Relaxed crystal structures

VN3S2Cl2 (P-1), relaxed in r2SCAN+rVV10:
{"group": "P-1", "cell": {"a": 5.635, "b": 7.308, "c": 7.79, "alpha": 91.25, "beta": 98.19, "gamma": 108.24}, "sites": [["V", "2i", 0.249, 0.0131, 0.1384], ["N", "2i", 0.062, 0.3634, 0.6416], ["N", "2i", 0.0808, 0.1274, 0.891], ["N", "2i", 0.3506, 0.9049, 0.3154], ["S", "2i", 0.233, 0.307, 0.7962], ["S", "2i", 0.2329, 0.7332, 0.4293], ["Cl", "2i", 0.2603, 0.2906, 0.275], ["Cl", "2i", 0.3338, 0.7932, 0.9361]]}

Sr3VN3 (Cmcm), relaxed in r2SCAN+rVV10:
{"group": "Cmcm", "cell": {"a": 8.851, "b": 10.827, "c": 5.395}, "sites": [["Sr", "8g", 0.2923, 0.116, 0.25], ["Sr", "4c", 0, 0.8906, 0.25], ["V", "4c", 0, 0.299, 0.25], ["N", "8g", 0.1842, 0.371, 0.25], ["N", "4c", 0, 0.1308, 0.25]]}

Ca3VN3 (P63/m), relaxed in r2SCAN+rVV10:
{"group": "P6_3/m", "cell": {"a": 7.261, "c": 5.018}, "sites": [["Ca", "6h", 0.3639, 0.2666, 0.25], ["V", "2c", "1/3", "2/3", 0.25], ["N", "6h", 0.1148, 0.3977, 0.25]]}

CuVN2 (I-42d), relaxed in r2SCAN+rVV10:
{"group": "I-42d", "cell": {"a": 4.452, "c": 8.699}, "sites": [["Cu", "4a", 0, 0, 0], ["V", "4b", 0, 0, 0.5], ["N", "8d", 0.286, 0.25, 0.125]]}

Ca5V2N6 (C2/m), relaxed in r2SCAN+rVV10:
{"group": "C2/m", "cell": {"a": 6.283, "b": 10.006, "c": 6.134, "beta": 99.79}, "sites": [["Ca", "4g", 0, 0.3019, 0], ["Ca", "4h", 0, 0.1693, 0.5], ["Ca", "2d", 0.5, 0, 0.5], ["V", "4i", 0.1536, 0, 0.1392], ["N", "8j", 0.2769, 0.1517, 0.2665], ["N", "4i", 0.8533, 0, 0.1786]]}

LiCa2VN3 (C2/m), relaxed in r2SCAN+rVV10:
{"group": "C2/m", "cell": {"a": 6.065, "b": 9.979, "c": 6.115, "beta": 102.71}, "sites": [["Ca", "4g", 0, 0.3043, 0], ["Ca", "4h", 0, 0.1768, 0.5], ["Li", "4i", 0.6008, 0, 0.3722], ["V", "4i", 0.1619, 0, 0.1536], ["N", "8j", 0.2945, 0.149, 0.2806], ["N", "4i", 0.8401, 0, 0.1697]]}

Li4Ca3V2N6 (C2/m), relaxed in r2SCAN+rVV10:
{"group": "C2/m", "cell": {"a": 5.969, "b": 10.025, "c": 5.843, "beta": 91.49}, "sites": [["Li", "8j", 0.1547, 0.3255, 0.1258], ["Ca", "4h", 0, 0.1684, 0.5], ["Ca", "2d", 0.5, 0, 0.5], ["V", "4i", 0.1742, 0, 0.1227], ["N", "8j", 0.311, 0.1497, 0.2358], ["N", "4i", 0.8571, 0, 0.2079]]}

Li3CaVN3 (C2/m), relaxed in r2SCAN+rVV10:
{"group": "C2/m", "cell": {"a": 5.894, "b": 9.866, "c": 5.911, "beta": 95.18}, "sites": [["Li", "8j", 0.1633, 0.3199, 0.1206], ["Li", "4i", 0.5712, 0, 0.3351], ["Ca", "4h", 0, 0.1724, 0.5], ["V", "4i", 0.1821, 0, 0.1321], ["N", "8j", 0.3318, 0.1501, 0.2391], ["N", "4i", 0.8644, 0, 0.1993]]}

Li2LaVN3 (C2/m), relaxed in r2SCAN+rVV10:
{"group": "C2/m", "cell": {"a": 6.15, "b": 9.752, "c": 6.117, "beta": 95.1}, "sites": [["Li", "8j", 0.1525, 0.3363, 0.1239], ["La", "4h", 0, 0.176, 0.5], ["V", "4i", 0.1807, 0, 0.13], ["N", "8j", 0.3056, 0.1577, 0.2299], ["N", "4i", 0.875, 0, 0.1845]]}
